Relaxed structures: P63/mmc Ti(10-10) on F-43m GaN(100)

3 cells of Ti(10-10) on 4 of GaN(100), with [0001] along [001]; the film is strained by +2.3% and −3.0% in the plane and −0.2% along its normal. The learned potential PET-MAD placed the film on the substrate, for up to three pairs of terminations. DFT then relaxed up to 6 Å on each side of the interface, with the rest of the substrate held and the rest of the film rigid, and the same atoms of each slab alone.

The interface (Ga36N36Ti30), relaxed in r2SCAN+rVV10:
102
Lattice="3.1795 3.1795 0 -6.359 6.359 0 0 0 46.08" pbc="T T F"
N -0.064 1.591 7.073
N -3.243 4.771 7.073
Ga 0.005 0.264 8.284
Ga 0.005 2.916 8.289
Ga -3.174 3.443 8.284
Ga -3.174 6.096 8.289
N -1.59 3.184 9.391
N 1.591 3.177 9.392
N -4.769 6.364 9.391
N -1.588 6.356 9.392
Ga -1.572 4.77 10.529
Ga 1.573 4.77 10.524
Ga -4.752 7.95 10.529
Ga -1.607 7.949 10.524
N 0 1.59 11.631
N -3.18 4.77 11.631
N 0.001 4.77 11.646
N -3.179 7.949 11.646
Ga 0 0 12.765
Ga -3.18 3.179 12.765
Ga 0 3.179 12.765
Ga -3.179 6.359 12.765
N -1.59 3.179 13.89
N 1.59 3.18 13.89
N -4.769 6.359 13.89
N -1.59 6.359 13.89
Ga -1.59 1.59 15.014
Ga 1.59 1.59 15.014
Ga -4.769 4.769 15.014
Ga -1.59 4.769 15.014
N 0 1.59 16.138
N -3.179 4.769 16.138
N 0 4.769 16.138
N -3.179 7.949 16.138
Ga 0 0 17.262
Ga -3.179 3.179 17.262
Ga 0 3.179 17.262
Ga -3.179 6.359 17.262
N -1.59 3.179 18.386
N 1.59 3.18 18.386
N -4.769 6.359 18.386
N -1.59 6.359 18.386
Ga -1.59 1.59 19.51
Ga 1.59 1.59 19.51
Ga -4.769 4.769 19.51
Ga -1.59 4.769 19.51
N 0 1.59 20.634
N -3.179 4.769 20.634
N 0 4.769 20.634
N -3.179 7.949 20.634
Ga -3.177 3.178 21.751
Ga 0.013 3.175 21.757
Ga 3.166 3.185 21.757
Ga -3.182 6.36 21.751
N -1.581 3.159 22.865
N 1.59 3.179 22.898
N -4.777 6.379 22.864
N -1.589 6.358 22.865
Ga -1.579 1.598 24.031
Ga 1.579 1.581 24.029
Ga -1.554 4.742 23.96
Ga -1.624 7.975 23.958
N -3.179 4.769 25.017
N -0.011 4.772 25.142
N -3.167 7.945 25.137
N 0.001 1.589 25.163
Ga -2.931 6.264 26.157
Ga -0.25 6.457 26.161
Ga 0.236 3.166 26.342
Ga 2.948 3.187 26.34
N -2.283 3.497 27.813
N -4.067 6.037 27.814
Ti -0.541 5.134 28.369
Ti -2.625 7.57 28.372
Ti 1.597 3.172 28.554
Ti -1.071 2.551 29.035
Ti -3.176 4.764 29.04
Ti -5.285 6.98 29.029
Ti 0.494 4.226 30.839
Ti -1.578 6.345 30.79
Ti -3.649 8.465 30.839
Ti 0.009 1.579 31.578
Ti -2.127 3.695 31.581
Ti -4.212 5.826 31.579
Ti 1.603 3.165 33.35
Ti -0.517 5.285 33.35
Ti -2.637 7.404 33.35
Ti -1.048 2.64 34.138
Ti -3.167 4.759 34.138
Ti -5.287 6.879 34.138
Ti 0.543 4.221 35.873
Ti -1.577 6.341 35.873
Ti -3.697 8.46 35.873
Ti 0.01 1.574 36.63
Ti -2.11 3.694 36.63
Ti -4.229 5.813 36.63
Ti 1.604 3.157 38.276
Ti -0.516 5.277 38.276
Ti -2.635 7.396 38.276
Ti -1.049 2.63 39.044
Ti -3.169 4.749 39.044
Ti -5.288 6.869 39.044

The strained slab of P63/mmc Ti(10-10) alone (Ti30), relaxed in r2SCAN+rVV10:
30
Lattice="3.1795 3.1795 0 -6.359 6.359 0 0 0 24" pbc="T T F"
Ti 1.61 3.166 6.585
Ti -0.511 5.286 6.585
Ti -2.63 7.406 6.586
Ti -1.052 2.649 7.392
Ti -3.172 4.769 7.392
Ti -5.292 6.889 7.392
Ti 0.58 4.196 9.071
Ti -1.54 6.316 9.071
Ti -3.66 8.436 9.071
Ti 0.038 1.559 9.866
Ti -2.081 3.679 9.866
Ti -4.201 5.798 9.865
Ti 1.642 3.135 11.604
Ti -0.478 5.255 11.604
Ti -2.597 7.374 11.604
Ti -1.008 2.61 12.393
Ti -3.128 4.729 12.393
Ti -5.247 6.849 12.393
Ti 0.582 4.191 14.127
Ti -1.537 6.311 14.127
Ti -3.657 8.43 14.127
Ti 0.049 1.544 14.884
Ti -2.07 3.664 14.884
Ti -4.19 5.783 14.884
Ti 1.644 3.127 16.531
Ti -0.476 5.247 16.531
Ti -2.596 7.367 16.531
Ti -1.009 2.6 17.298
Ti -3.129 4.719 17.298
Ti -5.249 6.839 17.298

The interface (Ga36N36Ti30), relaxed in r2SCAN+rVV10:
102
Lattice="3.1795 3.1795 0 -6.359 6.359 0 0 0 44.8" pbc="T T F"
Ga -1.588 4.769 6.667
Ga -4.768 7.948 6.667
N -0.079 1.592 7.228
N -3.258 4.771 7.228
N 0.078 4.771 7.234
N -3.102 7.95 7.234
Ga -0.001 0.003 8.361
Ga -3.18 3.183 8.361
Ga 0.001 3.18 8.361
Ga -3.178 6.359 8.361
N -1.589 3.177 9.489
N 1.59 3.185 9.49
N -4.769 6.356 9.489
N -1.59 6.364 9.49
Ga -1.589 1.591 10.611
Ga 1.59 1.591 10.61
Ga -4.769 4.77 10.611
Ga -1.589 4.771 10.61
N 0 1.59 11.73
N -3.179 4.769 11.73
N 0 4.769 11.73
N -3.179 7.949 11.73
Ga 0 0 12.854
Ga -3.18 3.179 12.854
Ga 0 3.179 12.854
Ga -3.179 6.359 12.854
N -1.59 3.179 13.978
N 1.59 3.18 13.978
N -4.769 6.359 13.978
N -1.59 6.359 13.978
Ga -1.59 1.59 15.102
Ga 1.59 1.59 15.102
Ga -4.769 4.769 15.102
Ga -1.59 4.769 15.102
N 0 1.59 16.227
N -3.179 4.769 16.227
N 0 4.769 16.227
N -3.179 7.949 16.227
Ga 0 0 17.351
Ga -3.179 3.179 17.351
Ga 0 3.179 17.351
Ga -3.179 6.359 17.351
N -1.59 3.179 18.475
N 1.59 3.18 18.475
N -4.769 6.359 18.475
N -1.59 6.359 18.475
Ga -1.59 1.59 19.599
Ga 1.59 1.59 19.599
Ga -4.769 4.769 19.599
Ga -1.59 4.769 19.599
N 0.003 1.578 20.719
N -3.186 4.774 20.719
N -0.002 4.78 20.717
N -3.173 7.946 20.719
Ga 0.002 3.18 21.818
Ga -6.324 6.348 21.848
Ga -3.182 6.362 21.844
Ga -0.034 6.367 21.844
N 1.603 3.145 22.92
N -1.6 3.208 22.91
N -4.735 6.354 23.006
N -1.627 6.369 22.995
Ga -1.586 1.59 23.95
Ga -1.649 4.756 24.1
Ga -4.716 7.96 24.118
Ga -4.758 4.767 24.155
N 0.016 4.799 25.038
N -0.029 1.56 25.084
N -3.199 4.606 25.342
N -3.143 8.111 25.338
Ga 0.012 3.191 26.184
Ga -3.139 6.357 26.231
Ti -0.242 0.334 26.614
Ti 0.341 5.928 26.597
Ti -4.671 4.737 27.506
Ti -1.8 5.188 28.271
Ti -4.355 7.464 28.314
Ti 0.228 3.261 28.57
Ti -3.469 3.627 29.819
Ti -5.85 5.893 29.831
Ti -1.418 1.635 30.031
Ti -3.052 6.351 30.614
Ti 1.195 2.095 30.871
Ti -0.92 4.285 30.859
Ti -0.398 0.545 32.53
Ti -2.518 2.665 32.53
Ti -4.637 4.785 32.53
Ti 0.132 3.2 33.319
Ti -1.988 5.319 33.319
Ti -4.108 7.439 33.319
Ti -1.458 1.601 35.053
Ti -3.577 3.721 35.053
Ti -5.697 5.841 35.053
Ti 1.189 2.134 35.81
Ti -0.931 4.254 35.81
Ti -3.05 6.373 35.81
Ti -0.396 0.538 37.457
Ti -2.516 2.657 37.457
Ti -4.636 4.777 37.457
Ti 0.13 3.189 38.224
Ti -1.989 5.309 38.224
Ti -4.109 7.429 38.224
